Relaxed structures: P42/mnm MgF2(100) on Fm-3m ZrO2(110)

4 cells of MgF2(100) on 3 of ZrO2(110), with [001] along [1-1-2]; the film is strained by +2.8% and −4.1% in the plane and +1.4% along its normal. The learned potential PET-MAD placed the film on the substrate, for up to three pairs of terminations. DFT then relaxed up to 6 Å on each side of the interface, with the rest of the substrate held and the rest of the film rigid, and the same atoms of each slab alone.

The interface (64 F, 32 Mg, 66 O and 33 Zr atoms), relaxed in r2SCAN+rVV10:
195
Lattice="3.5926 5.0807 0 -7.1852 5.0807 0 0 0 51.84" pbc="T T F"
O -5.389 3.863 6.785
O -1.797 3.863 6.785
O 1.796 3.863 6.785
O -5.389 6.308 6.785
O -1.796 6.308 6.785
O 1.797 6.308 6.785
Zr -3.592 5.079 7.049
Zr 0.001 5.079 7.049
Zr -3.592 10.16 7.049
Zr -1.795 2.539 8.439
Zr -5.387 7.62 8.439
Zr -1.795 7.62 8.439
O 0.001 1.272 8.622
O -3.591 3.796 8.621
O 0.002 3.796 8.621
O -3.592 6.353 8.622
O 0.001 6.353 8.622
O -3.591 8.877 8.621
O -1.796 1.271 10.415
O -5.389 3.819 10.416
O -1.796 3.819 10.416
O 1.797 3.819 10.416
O -5.388 6.352 10.415
O -1.796 6.352 10.415
Zr 0 0 10.489
Zr -3.593 5.081 10.489
Zr 0 5.081 10.489
O 0 1.27 12.204
Zr -1.796 2.54 12.204
Zr 1.796 2.54 12.204
O -3.593 3.81 12.204
O 0 3.81 12.204
O -3.593 6.351 12.204
O 0 6.351 12.204
Zr -1.796 7.621 12.204
O -3.593 8.891 12.204
Zr 0 0 14
O -1.796 1.27 14
O -5.389 3.811 14
O -1.796 3.811 14
O 1.796 3.81 14
Zr -3.593 5.081 14
Zr 0 5.081 14
O -5.389 6.351 14
O -1.796 6.351 14
O 0 1.27 15.797
Zr -1.796 2.54 15.797
Zr 1.796 2.54 15.797
O -3.593 3.81 15.797
O 0 3.81 15.797
O -3.593 6.351 15.797
O 0 6.351 15.797
Zr -1.796 7.621 15.797
O -3.593 8.891 15.797
Zr 0 0 17.593
O -1.796 1.27 17.593
O -5.389 3.811 17.593
O -1.796 3.811 17.593
O 1.796 3.81 17.593
Zr -3.593 5.081 17.593
Zr 0 5.081 17.593
O -5.389 6.351 17.593
O -1.796 6.351 17.593
O 0 1.27 19.389
Zr -1.796 2.54 19.389
Zr 1.796 2.54 19.389
O -3.593 3.81 19.389
O 0 3.81 19.389
O -3.593 6.351 19.389
O 0 6.351 19.389
Zr -1.796 7.621 19.389
O -3.593 8.891 19.389
O 1.758 4.094 20.954
Zr 3.487 5.08 21.134
O -1.878 6.491 21.116
O -5.407 3.976 21.209
O -1.768 3.985 21.222
Zr -3.592 5.132 21.163
Zr 0.002 5.099 21.204
O -1.843 1.463 21.308
O -5.15 6.602 21.276
O -3.764 8.729 22.848
O 0.234 1.061 22.93
Zr -1.846 7.648 22.853
O -3.605 3.617 22.974
O 0.2 3.578 22.956
Zr -1.673 2.652 23.077
O -0.419 6.13 23.131
O -3.428 6.164 23.304
Zr -5.291 7.353 23.355
O 1.867 6.229 24.411
Zr -3.615 10.014 24.564
O -1.775 4.079 24.68
Zr 0.189 4.933 24.73
O -1.949 8.619 24.676
Zr -3.781 4.688 24.816
O 1.919 3.692 24.99
O -5.406 6.051 25.005
F -3.942 3.351 26.612
F 3.184 5.23 26.649
O 0.232 5.53 26.556
F -2.781 5.655 26.594
F 0.154 2.907 26.776
Mg 1.598 4.149 27.285
Mg -0.905 6.637 27.651
Mg 0.62 1.405 27.814
Mg -2.721 4.116 27.883
F -4.917 7.446 28.308
F -2.973 2.364 28.693
F -1.243 4.93 28.731
F -6.561 4.912 28.793
F -2.109 7.433 29.012
F 1.408 4.835 29.125
F -3.92 4.909 29.141
F -0.337 2.309 29.264
Mg -3.779 6.731 29.939
Mg -1.933 1.517 30.111
Mg -5.521 4.108 30.099
Mg -0.168 4.103 30.142
F -3.572 8.414 30.949
F -1.784 3.328 30.997
F -5.328 5.946 30.961
F 0.048 5.883 30.999
F -0.866 0.796 31.548
F -4.462 3.347 31.525
F -2.652 5.902 31.458
F 0.92 3.365 31.556
Mg 0.759 1.568 32.425
Mg -2.834 4.108 32.425
Mg 2.555 4.108 32.425
Mg -1.038 6.648 32.425
F -2.999 2.316 33.301
F -6.592 4.856 33.301
F -1.203 4.856 33.301
F -4.796 7.396 33.301
F -0.306 2.317 33.872
F -3.898 4.857 33.872
F 1.491 4.857 33.872
F -2.102 7.397 33.872
Mg -1.937 1.567 34.749
Mg -5.53 4.107 34.749
Mg -0.141 4.107 34.749
Mg -3.733 6.648 34.749
F -1.772 3.36 35.627
F -5.364 5.9 35.627
F 0.025 5.9 35.627
F -3.568 8.44 35.627
F -0.875 0.822 36.201
F -4.467 3.362 36.201
F 0.922 3.362 36.201
F -2.671 5.902 36.201
Mg 0.759 1.568 37.077
Mg -2.834 4.108 37.077
Mg 2.555 4.108 37.077
Mg -1.038 6.648 37.077
F -2.999 2.316 37.953
F -6.592 4.856 37.953
F -1.203 4.856 37.953
F -4.796 7.396 37.953
F -0.306 2.317 38.525
F -3.898 4.857 38.525
F 1.491 4.857 38.525
F -2.102 7.397 38.525
Mg -1.937 1.567 39.402
Mg -5.53 4.107 39.402
Mg -0.141 4.107 39.402
Mg -3.733 6.648 39.402
F -1.788 3.368 40.272
F -5.38 5.908 40.272
F 0.009 5.908 40.272
F -3.584 8.448 40.272
F -0.894 0.831 40.886
F -4.487 3.371 40.886
F 0.902 3.371 40.886
F -2.69 5.912 40.886
Mg 0.758 1.567 41.746
Mg -2.834 4.107 41.746
Mg 2.555 4.107 41.746
Mg -1.038 6.648 41.746
F -2.956 2.288 42.591
F -6.549 4.829 42.591
F -1.16 4.829 42.591
F -4.753 7.369 42.591
F -0.218 2.26 43.293
F -3.81 4.8 43.293
F 1.579 4.8 43.293
F -2.014 7.341 43.293
Mg -1.987 1.605 44.12
Mg -5.579 4.145 44.12
Mg -0.191 4.145 44.12
Mg -3.783 6.686 44.12
F -1.606 3.241 45.057
F -5.198 5.781 45.057
F 0.19 5.781 45.057
F -3.402 8.322 45.057

The strained slab of P42/mnm MgF2(100) alone (64 F and 32 Mg atoms), relaxed in r2SCAN+rVV10:
96
Lattice="3.5926 5.0807 0 -7.1852 5.0807 0 0 0 32" pbc="T T F"
F -0.72 0.705 6.871
F -4.314 3.247 6.872
F 1.076 3.246 6.872
F -2.517 5.787 6.872
Mg 0.703 1.605 7.793
Mg -2.891 4.145 7.793
Mg 2.499 4.145 7.793
Mg -1.094 6.686 7.793
F -2.917 2.259 8.622
F -6.511 4.8 8.623
F -1.122 4.799 8.622
F -4.714 7.339 8.622
F -0.265 2.288 9.323
F -3.858 4.829 9.323
F 1.532 4.828 9.323
F -2.061 7.369 9.324
Mg -1.938 1.566 10.163
Mg -5.531 4.106 10.163
Mg -0.142 4.106 10.163
Mg -3.734 6.646 10.163
F -1.793 3.368 11.028
F -5.386 5.909 11.028
F 0.003 5.909 11.028
F -3.59 8.449 11.029
F -0.895 0.828 11.645
F -4.488 3.369 11.646
F 0.901 3.369 11.645
F -2.692 5.909 11.645
Mg 0.753 1.568 12.513
Mg -2.839 4.108 12.513
Mg 2.55 4.108 12.513
Mg -1.043 6.649 12.513
F -3.005 2.316 13.389
F -6.597 4.857 13.389
F -1.208 4.857 13.389
F -4.801 7.397 13.389
F -0.311 2.317 13.96
F -3.904 4.857 13.96
F 1.485 4.857 13.96
F -2.107 7.398 13.96
Mg -1.942 1.567 14.837
Mg -5.535 4.108 14.837
Mg -0.146 4.108 14.837
Mg -3.739 6.648 14.837
F -1.777 3.36 15.715
F -5.369 5.9 15.715
F 0.02 5.9 15.715
F -3.573 8.441 15.715
F -0.88 0.822 16.289
F -4.473 3.362 16.289
F 0.916 3.362 16.289
F -2.676 5.903 16.289
Mg 0.753 1.568 17.165
Mg -2.839 4.108 17.165
Mg 2.55 4.108 17.165
Mg -1.043 6.649 17.165
F -3.005 2.316 18.041
F -6.597 4.857 18.041
F -1.208 4.857 18.041
F -4.801 7.397 18.041
F -0.311 2.317 18.612
F -3.904 4.857 18.612
F 1.485 4.857 18.612
F -2.107 7.398 18.612
Mg -1.942 1.567 19.489
Mg -5.535 4.108 19.489
Mg -0.146 4.108 19.489
Mg -3.739 6.648 19.489
F -1.793 3.368 20.359
F -5.386 5.908 20.359
F 0.003 5.908 20.359
F -3.589 8.449 20.359
F -0.899 0.831 20.974
F -4.492 3.372 20.974
F 0.897 3.372 20.974
F -2.696 5.912 20.974
Mg 0.753 1.567 21.834
Mg -2.84 4.108 21.834
Mg 2.549 4.108 21.834
Mg -1.043 6.648 21.834
F -2.962 2.289 22.679
F -6.554 4.829 22.679
F -1.165 4.829 22.679
F -4.758 7.369 22.679
F -0.223 2.26 23.381
F -3.816 4.801 23.381
F 1.573 4.801 23.381
F -2.019 7.341 23.381
Mg -1.992 1.605 24.208
Mg -5.585 4.146 24.208
Mg -0.196 4.146 24.208
Mg -3.788 6.686 24.208
F -1.611 3.241 25.145
F -5.204 5.782 25.145
F 0.185 5.782 25.145
F -3.407 8.322 25.145
